Relaxed surfaces of ThNAu (R-3m)

Miller indices refer to the conventional cell with roughly a = 4.0 Å, c = 27.1 Å. A slab's termination, or an adsorbate's site, needn't be the most stable one. Unless it was free, the lattice is the bulk crystal's, which may come from another functional.

A (0001) slab (4 Au, 4 N and 4 Th atoms), relaxed in r2SCAN+rVV10:
12
Lattice="4.0218 0 0 -2.0109 3.483 0 0 0 31.735" pbc="T T F"
Au 0 0 7.91
Th 0 2.322 10.014
N 2.011 1.161 10.575
N 0 2.322 12.378
Th 2.011 1.161 12.937
Au 0 0 15.112
Au 0 2.322 16.623
Th 2.011 1.161 18.798
N 0 0 19.357
N 2.011 1.161 21.16
Th 0 0 21.721
Au 0 2.322 23.825

A (0001) slab (6 Au, 6 N and 6 Th atoms), relaxed in r2SCAN+rVV10 with the first 8 atoms held:
18
Lattice="4.0218 0 0 -2.0109 3.483 0 0 0 40.5616" pbc="T T F"
Au 0 0 15.098
Au 0 2.322 16.637
Th 2.011 1.161 18.821
N 0 0 19.379
N 2.011 1.161 21.182
Th 0 0 21.74
Au 0 2.322 23.925
Au 2.011 1.161 25.463
Au 0 0 7.898
Th 0 2.322 10.003
N 2.011 1.161 10.563
N 0 2.322 12.367
Th 2.011 1.161 12.925
Th 0 0 27.636
N 0 2.322 28.194
N 0 0 29.998
Th 0 2.322 30.559
Au 2.011 1.161 32.664
